Relaxed structures: P21/c NdS2(100) on Fm-3m CaS(100)

1 cell of NdS2(100) on 2 of CaS(100), with [010] along [011]; the film is strained by +0.0% and −0.4% in the plane and +0.2% along its normal. The learned potential PET-MAD placed the film on the substrate, for up to three pairs of terminations. DFT then relaxed up to 6 Å on each side of the interface, with the rest of the substrate held and the rest of the film rigid, and the same atoms of each slab alone.

The interface (14 Ca, 12 Nd and 38 S atoms), relaxed in r2SCAN+rVV10:
64
Lattice="4.0193 0 0 0 8.0386 0 0 0 56" pbc="T T F"
S 2.013 2.008 6.937
S 2.013 6.027 6.937
Ca 0.003 4.017 7.018
Ca 0.003 8.036 7.018
S 0.001 -0.001 9.811
Ca 2.012 2.009 9.777
S 0.001 4.019 9.811
Ca 2.012 6.028 9.777
Ca 0 0 12.634
S 2.01 2.01 12.634
Ca 0 4.019 12.634
S 2.01 6.029 12.634
S 0 0 15.476
Ca 2.01 2.01 15.476
S 0 4.019 15.476
Ca 2.01 6.029 15.476
Ca 0 0 18.318
S 2.01 2.01 18.318
Ca 0 4.019 18.318
S 2.01 6.029 18.318
S 4.018 0.002 21.142
S 4.019 4.021 21.142
Ca 2.008 2.011 21.181
Ca 2.01 6.03 21.181
Ca 4.015 0.003 23.947
Ca 0.001 4.022 23.947
S 2.001 2.012 24.076
S 2.015 6.032 24.076
S 3.977 0.012 26.645
S 0.038 4.031 26.645
Nd 1.886 1.988 27.272
Nd 2.129 6.007 27.273
S 3.625 2.146 29.513
S 0.388 6.165 29.513
S 2.37 3.878 29.555
S 1.644 7.898 29.555
Nd 3.864 0.034 31.767
Nd 0.15 4.053 31.766
S 1.963 2.006 32.513
S 2.051 6.026 32.512
S 0.035 3.999 34.667
S 3.977 8.019 34.669
Nd 1.853 1.956 35.414
Nd 2.16 5.975 35.412
S 3.648 2.161 37.629
S 0.368 6.179 37.63
S 2.381 3.849 37.664
S 1.636 7.866 37.666
Nd 3.864 0.036 39.882
Nd 0.15 4.055 39.881
S 1.963 2.008 40.628
S 2.051 6.028 40.627
S 0.035 4.002 42.782
S 3.977 8.022 42.784
Nd 1.853 1.958 43.529
Nd 2.16 5.977 43.528
S 3.637 2.135 45.8
S 2.395 3.85 45.837
S 0.381 6.152 45.802
S 1.62 7.866 45.837
Nd 3.85 0.016 48.086
Nd 0.166 4.035 48.083
S 1.944 1.973 48.922
S 2.073 5.994 48.919

The strained slab of P21/c NdS2(100) alone (12 Nd and 24 S atoms), relaxed in r2SCAN+rVV10:
36
Lattice="4.0193 0 0 0 8.0386 0 0 0 35.84" pbc="T T F"
S 3.931 0.017 6.747
S 0.079 4.037 6.747
Nd 1.808 1.948 7.592
Nd 2.203 5.967 7.592
S 3.624 2.148 9.779
S 2.376 3.887 9.824
S 0.386 6.168 9.779
S 1.635 7.906 9.824
Nd 3.863 0.038 12.039
Nd 0.148 4.057 12.038
S 1.962 2.01 12.784
S 2.049 6.03 12.784
S 0.034 4.004 14.939
S 3.976 8.024 14.941
Nd 1.852 1.96 15.685
Nd 2.158 5.979 15.684
S 3.647 2.165 17.9
S 2.38 3.853 17.936
S 0.367 6.184 17.901
S 1.635 7.87 17.938
Nd 3.863 0.041 20.154
Nd 0.148 4.06 20.153
S 1.962 2.013 20.899
S 2.049 6.033 20.899
S 0.034 4.007 23.054
S 3.976 8.026 23.056
Nd 1.852 1.963 23.8
Nd 2.158 5.982 23.799
S 3.635 2.139 26.072
S 2.394 3.854 26.108
S 0.38 6.157 26.074
S 1.618 7.871 26.109
Nd 3.849 0.021 28.358
Nd 0.165 4.039 28.355
S 1.942 1.978 29.194
S 2.072 5.999 29.191
